Relaxed structures: CsKSe

In CsKSe, a fraction x of the Se atoms was replaced by Te. Every composition used one cell of 12 atoms with 4 of these sites, and the atoms and the lattice relaxed.

CsKSe (P4/nmm), relaxed in r2SCAN (VASP):
{"group": "P4/nmm", "origin": 2, "cell": {"a": 5.293, "c": 8.578}, "sites": [["Cs", "2c", 0.25, 0.25, 0.64], ["K", "2a", 0.25, 0.75, 0], ["Se", "2c", 0.25, 0.25, 0.2241]]}

CsKSe (P4/nmm), relaxed in SOGGA11 (VASP) (doubtful: it relaxed to a cell whose proportions differ from the given one's by over 8%):
{"group": "P4/nmm", "origin": 2, "cell": {"a": 5.888, "c": 8.659}, "sites": [["Cs", "2c", 0.25, 0.25, 0.6222], ["K", "2a", 0.25, 0.75, 0], ["Se", "2c", 0.25, 0.25, 0.2171]]}

CsKSe (P4/nmm), relaxed in PBE0 (VASP):
{"group": "P4/nmm", "origin": 2, "cell": {"a": 5.288, "c": 8.634}, "sites": [["Cs", "2c", 0.25, 0.25, 0.6381], ["K", "2a", 0.25, 0.75, 0], ["Se", "2c", 0.25, 0.25, 0.2252]]}

Cs4K4TeSe3 (I4mm), relaxed in PBEsol (GPAW):
{"group": "I4mm", "cell": {"a": 7.457, "c": 17.302}, "sites": [["Cs", "2a", 0, 0, 0.434], ["Cs", "2a", 0, 0, 0.9226], ["Cs", "4b", 0, 0.5, 0.0668], ["K", "8c", 0.2458, 0.2458, 0.753], ["Se", "2a", 0, 0, 0.6396], ["Se", "4b", 0, 0.5, 0.3631], ["Te", "2a", 0, 0, 0.1322]]}

Cs4K4TeSe3 (I4mm), relaxed in HSE06 (VASP):
{"group": "I4mm", "cell": {"a": 7.625, "c": 17.511}, "sites": [["Cs", "2a", 0, 0, 0.4343], ["Cs", "2a", 0, 0, 0.9224], ["Cs", "4b", 0, 0.5, 0.0669], ["K", "8c", 0.2459, 0.2459, 0.7529], ["Se", "2a", 0, 0, 0.6411], ["Se", "4b", 0, 0.5, 0.3619], ["Te", "2a", 0, 0, 0.1329]]}

Cs2K2TeSe (Imma), relaxed in PBEsol (GPAW):
{"group": "Imma", "cell": {"a": 7.531, "b": 7.616, "c": 17.553}, "sites": [["Cs", "4e", 0, 0.25, 0.4364], ["Cs", "4e", 0, 0.25, 0.9238], ["K", "8g", 0.25, 0.0085, 0.75], ["Se", "4e", 0, 0.25, 0.6404], ["Te", "4e", 0, 0.25, 0.1321]]}

Cs2K2TeSe (Imma), relaxed in SOGGA11 (VASP) (doubtful: it relaxed to a cell whose proportions differ from the given one's by over 8%):
{"group": "Imma", "cell": {"a": 8.476, "b": 8.524, "c": 17.992}, "sites": [["Cs", "4e", 0, 0.25, 0.445], ["Cs", "4e", 0, 0.25, 0.9285], ["K", "8g", 0.25, 0.0083, 0.75], ["Se", "4e", 0, 0.25, 0.6455], ["Te", "4e", 0, 0.25, 0.1363]]}

Cs2K2TeSe (Imma), relaxed in PBE0 (VASP):
{"group": "Imma", "cell": {"a": 7.668, "b": 7.764, "c": 17.821}, "sites": [["Cs", "4e", 0, 0.25, 0.0761], ["Cs", "4e", 0, 0.25, 0.5634], ["K", "8g", 0.25, 0.0086, 0.25], ["Se", "4e", 0, 0.25, 0.3584], ["Te", "4e", 0, 0.25, 0.8672]]}

Cs2K2TeSe (Imma), relaxed in HSE06 (VASP):
{"group": "Imma", "cell": {"a": 7.698, "b": 7.791, "c": 17.777}, "sites": [["Cs", "4e", 0, 0.25, 0.4367], ["Cs", "4e", 0, 0.25, 0.9238], ["K", "8g", 0.25, 0.0086, 0.75], ["Se", "4e", 0, 0.25, 0.6419], ["Te", "4e", 0, 0.25, 0.1329]]}

Cs4K4Te3Se (I4mm), relaxed in PBEsol (GPAW):
{"group": "I4mm", "cell": {"a": 7.651, "c": 17.894}, "sites": [["Cs", "2a", 0, 0, 0.0623], ["Cs", "2a", 0, 0, 0.5738], ["Cs", "4b", 0, 0.5, 0.4276], ["K", "8c", 0.2454, 0.2454, 0.753], ["Se", "2a", 0, 0, 0.8596], ["Te", "2a", 0, 0, 0.3676], ["Te", "4b", 0, 0.5, 0.1347]]}

Cs4K4Te3Se (I4mm), relaxed in HSE06 (VASP):
{"group": "I4mm", "cell": {"a": 7.823, "c": 18.128}, "sites": [["Cs", "2a", 0, 0, 0.0623], ["Cs", "2a", 0, 0, 0.5739], ["Cs", "4b", 0, 0.5, 0.4277], ["K", "8c", 0.2453, 0.2453, 0.753], ["Se", "2a", 0, 0, 0.8581], ["Te", "2a", 0, 0, 0.3667], ["Te", "4b", 0, 0.5, 0.1359]]}

CsKTe (P4/nmm), relaxed in r2SCAN (VASP):
{"group": "P4/nmm", "origin": 2, "cell": {"a": 5.591, "c": 9.192}, "sites": [["Cs", "2c", 0.25, 0.25, 0.6432], ["K", "2a", 0.25, 0.75, 0], ["Te", "2c", 0.25, 0.25, 0.2272]]}

CsKTe (P4/nmm), relaxed in PBEsol (GPAW):
{"group": "P4/nmm", "origin": 2, "cell": {"a": 5.467, "c": 9.107}, "sites": [["Cs", "2c", 0.25, 0.25, 0.6415], ["K", "2a", 0.25, 0.75, 0], ["Te", "2c", 0.25, 0.25, 0.2303]]}

CsKTe (P4/nmm), relaxed in SOGGA11 (VASP) (doubtful: it relaxed to a cell whose proportions differ from the given one's by over 8%):
{"group": "P4/nmm", "origin": 2, "cell": {"a": 6.132, "c": 9.314}, "sites": [["Cs", "2c", 0.25, 0.25, 0.6316], ["K", "2a", 0.25, 0.75, 0], ["Te", "2c", 0.25, 0.25, 0.2203]]}
